Relaxed structures: P42/nmc ZrO2(001) on Fm-3m SrO(100)

5 cells of ZrO2(001) on 5 of SrO(100), with [1-20] along [01-3]; the film is strained by +1.2% and +1.2% in the plane and −0.3% along its normal. The learned potential PET-MAD placed the film on the substrate, for up to three pairs of terminations. DFT then relaxed up to 6 Å on each side of the interface, with the rest of the substrate held and the rest of the film rigid, and the same atoms of each slab alone.

The interface (105 O, 35 Sr and 35 Zr atoms), relaxed in r2SCAN+rVV10:
175
Lattice="3.6408 7.2816 0 -7.2816 3.6408 0 0 0 50.4" pbc="T T F"
Sr 0 0 7.423
Sr -3.641 3.641 7.423
Sr 0 3.641 7.423
Sr -3.641 7.282 7.423
Sr 0 7.282 7.423
O -1.821 1.816 7.494
O -5.462 5.457 7.494
O -1.822 5.457 7.494
O 1.819 5.457 7.494
O -1.822 9.098 7.494
O -0.001 0.001 9.975
Sr -1.82 1.822 9.973
O -3.642 3.642 9.975
O -0.001 3.642 9.975
Sr -5.461 5.463 9.973
Sr -1.82 5.463 9.973
Sr 1.821 5.463 9.973
O -3.642 7.283 9.975
O -0.001 7.283 9.975
Sr -1.82 9.104 9.973
Sr 0 0 12.555
O -1.82 1.82 12.555
Sr -3.641 3.641 12.555
Sr 0 3.641 12.555
O -5.461 5.461 12.555
O -1.82 5.461 12.555
O 1.82 5.461 12.555
Sr -3.641 7.282 12.555
Sr 0 7.282 12.555
O -1.82 9.102 12.555
O 0 0 15.129
Sr -1.82 1.82 15.129
O -3.641 3.641 15.129
O 0 3.641 15.129
Sr -5.461 5.461 15.129
Sr -1.82 5.461 15.129
Sr 1.82 5.461 15.129
O -3.641 7.282 15.129
O 0 7.282 15.129
Sr -1.82 9.102 15.129
Sr 0 0 17.703
O -1.82 1.82 17.703
Sr -3.641 3.641 17.703
Sr 0 3.641 17.703
O -5.461 5.461 17.703
O -1.82 5.461 17.703
O 1.82 5.461 17.703
Sr -3.641 7.282 17.703
Sr 0 7.282 17.703
O -1.82 9.102 17.703
Sr -1.821 5.46 20.178
Sr -1.789 1.807 20.286
O -7.281 3.64 20.255
O -0.052 3.679 20.289
Sr -5.474 5.453 20.288
Sr 1.833 5.466 20.286
O -3.588 7.243 20.284
Sr -1.849 9.116 20.285
O -3.596 3.667 20.355
O -0.042 7.253 20.355
O -1.796 1.792 22.721
O 1.773 5.417 22.683
O -5.414 5.498 22.684
O -1.839 9.126 22.719
Sr -3.737 3.54 22.89
Sr 0.056 3.577 22.915
Sr -3.697 7.343 22.895
Sr 0.102 7.372 22.881
Sr -7.278 3.642 23.059
O -1.823 5.474 23.755
O -3.624 1.87 25.372
O -0.488 3.738 25.418
O -5.938 4.492 25.447
O 2.243 6.441 25.439
O -3.194 7.199 25.39
Zr -1.851 5.498 25.718
Zr -4.713 3.255 26.444
Zr 1.041 7.717 26.427
Zr 0.426 2.415 26.508
Zr -4.114 8.528 26.483
O -3.225 4.52 26.932
O -0.521 6.553 26.898
O -1.065 1.372 27.443
O -5.456 7.264 27.375
O -2.594 9.525 27.404
O 0.01 9.089 28.011
O -0.634 3.816 28.088
O -5.723 4.67 28.076
O 2.097 6.168 28.077
O -2.986 7.063 28.065
Zr -2.05 2.754 29.038
Zr 0.788 4.894 29.037
Zr -4.222 5.785 28.963
Zr -1.432 7.915 28.985
Zr -3.556 10.807 29.035
O -3.206 4.251 29.904
O -0.339 6.421 29.895
O -5.406 7.106 30.045
O -2.511 9.317 30.035
O -1.04 1.312 30.065
O -0.675 3.865 30.628
O -5.827 4.534 30.633
O 2.217 6.023 30.626
O -2.861 6.759 30.612
O 0.055 8.959 30.611
Zr 0.406 2.391 31.617
Zr -4.691 3.119 31.617
Zr -1.778 5.303 31.617
Zr 1.135 7.488 31.617
Zr -3.962 8.216 31.617
O -1.048 1.296 32.642
O -3.232 4.209 32.642
O -0.32 6.393 32.642
O -5.417 7.122 32.642
O -2.504 9.306 32.642
O -0.683 3.845 33.184
O -5.78 4.573 33.184
O 2.229 6.029 33.184
O -2.868 6.758 33.184
O 0.045 8.942 33.184
Zr -2.142 2.753 34.21
Zr 0.77 4.937 34.21
Zr -4.327 5.665 34.21
Zr -1.414 7.85 34.21
Zr -3.599 10.762 34.21
O -1.048 1.299 35.236
O -3.232 4.211 35.236
O -0.319 6.396 35.236
O -5.417 7.124 35.236
O -2.504 9.308 35.236
O -0.685 3.846 35.777
O -5.782 4.574 35.777
O 2.228 6.03 35.777
O -2.869 6.759 35.777
O 0.044 8.943 35.777
Zr 0.406 2.391 36.802
Zr -4.691 3.119 36.802
Zr -1.778 5.303 36.802
Zr 1.135 7.488 36.802
Zr -3.962 8.216 36.802
O -1.045 1.293 37.791
O -3.229 4.206 37.791
O -0.317 6.39 37.791
O -5.414 7.119 37.791
O -2.501 9.303 37.791
O -0.68 3.845 38.422
O -5.778 4.573 38.422
O 2.232 6.029 38.422
O -2.865 6.758 38.422
O 0.048 8.942 38.422
Zr -2.146 2.76 39.41
Zr 0.767 4.944 39.41
Zr -4.33 5.672 39.41
Zr -1.417 7.857 39.41
Zr -3.602 10.769 39.41
O -1.028 1.32 40.361
O -3.213 4.232 40.361
O -0.3 6.417 40.361
O -5.397 7.145 40.361
O -2.485 9.329 40.361
O -0.657 3.874 41.122
O -5.754 4.602 41.122
O 2.256 6.059 41.122
O -2.841 6.787 41.122
O 0.071 8.971 41.122
Zr 0.431 2.416 42.035
Zr -4.666 3.144 42.035
Zr -1.753 5.328 42.035
Zr 1.159 7.513 42.035
Zr -3.938 8.241 42.035
O -1.027 1.327 42.962
O -3.211 4.239 42.962
O -0.299 6.424 42.962
O -5.396 7.152 42.962
O -2.483 9.337 42.962

The strained slab of P42/nmc ZrO2(001) alone (70 O and 35 Zr atoms), relaxed in r2SCAN+rVV10:
105
Lattice="3.6408 7.2816 0 -7.2816 3.6408 0 0 0 30.72" pbc="T T F"
O -3.944 2.233 6.588
O -1.032 4.417 6.588
O -6.128 5.146 6.588
O 1.881 6.602 6.588
O -3.216 7.33 6.588
Zr 0.025 3.007 7.487
Zr -5.072 3.735 7.487
Zr -2.16 5.92 7.487
Zr 0.753 8.104 7.487
Zr -4.344 8.832 7.487
O -1.302 1.742 8.374
O 1.61 3.926 8.374
O -3.487 4.654 8.374
O -0.574 6.839 8.374
O -2.759 9.752 8.374
O -3.698 1.902 9.264
O -0.786 4.086 9.264
O -5.883 4.814 9.264
O 2.127 6.271 9.264
O -2.97 6.999 9.264
Zr -2.085 2.783 10.203
Zr 0.828 4.968 10.203
Zr -4.269 5.696 10.203
Zr -1.357 7.88 10.204
Zr -3.541 10.793 10.203
O -1.005 1.349 11.169
O -3.19 4.262 11.169
O -0.277 6.447 11.17
O -5.374 7.175 11.169
O -2.461 9.359 11.169
O -0.64 3.874 11.805
O -5.737 4.602 11.805
O 2.273 6.059 11.805
O -2.824 6.787 11.805
O 0.088 8.971 11.805
Zr 0.41 2.385 12.798
Zr -4.687 3.113 12.798
Zr -1.774 5.297 12.798
Zr 1.138 7.482 12.798
Zr -3.959 8.21 12.798
O -1.044 1.29 13.823
O -3.229 4.203 13.823
O -0.316 6.387 13.823
O -5.413 7.115 13.823
O -2.501 9.3 13.823
O -0.68 3.839 14.365
O -5.777 4.567 14.365
O 2.233 6.023 14.365
O -2.864 6.752 14.365
O 0.048 8.936 14.365
Zr -2.139 2.747 15.391
Zr 0.774 4.931 15.391
Zr -4.323 5.659 15.391
Zr -1.41 7.844 15.391
Zr -3.595 10.756 15.391
O -1.044 1.292 16.417
O -3.229 4.205 16.417
O -0.316 6.39 16.417
O -5.413 7.118 16.417
O -2.5 9.302 16.417
O -0.681 3.84 16.958
O -5.778 4.568 16.958
O 2.232 6.024 16.958
O -2.865 6.752 16.958
O 0.047 8.937 16.958
Zr 0.41 2.385 17.983
Zr -4.687 3.113 17.983
Zr -1.774 5.297 17.983
Zr 1.138 7.482 17.983
Zr -3.959 8.21 17.983
O -1.041 1.287 18.972
O -3.226 4.2 18.972
O -0.313 6.384 18.972
O -5.41 7.112 18.972
O -2.497 9.297 18.972
O -0.677 3.839 19.603
O -5.774 4.567 19.603
O 2.236 6.023 19.603
O -2.861 6.752 19.603
O 0.051 8.936 19.603
Zr -2.142 2.753 20.59
Zr 0.771 4.938 20.59
Zr -4.326 5.666 20.59
Zr -1.414 7.851 20.59
Zr -3.598 10.763 20.59
O -1.025 1.314 21.542
O -3.209 4.226 21.542
O -0.296 6.411 21.542
O -5.394 7.139 21.542
O -2.481 9.323 21.542
O -0.653 3.868 22.303
O -5.751 4.596 22.303
O 2.259 6.053 22.303
O -2.838 6.781 22.303
O 0.075 8.965 22.303
Zr 0.435 2.41 23.216
Zr -4.662 3.138 23.216
Zr -1.75 5.322 23.216
Zr 1.163 7.507 23.216
Zr -3.934 8.235 23.216
O -1.023 1.321 24.143
O -3.208 4.233 24.143
O -0.295 6.418 24.143
O -5.392 7.146 24.143
O -2.479 9.33 24.143
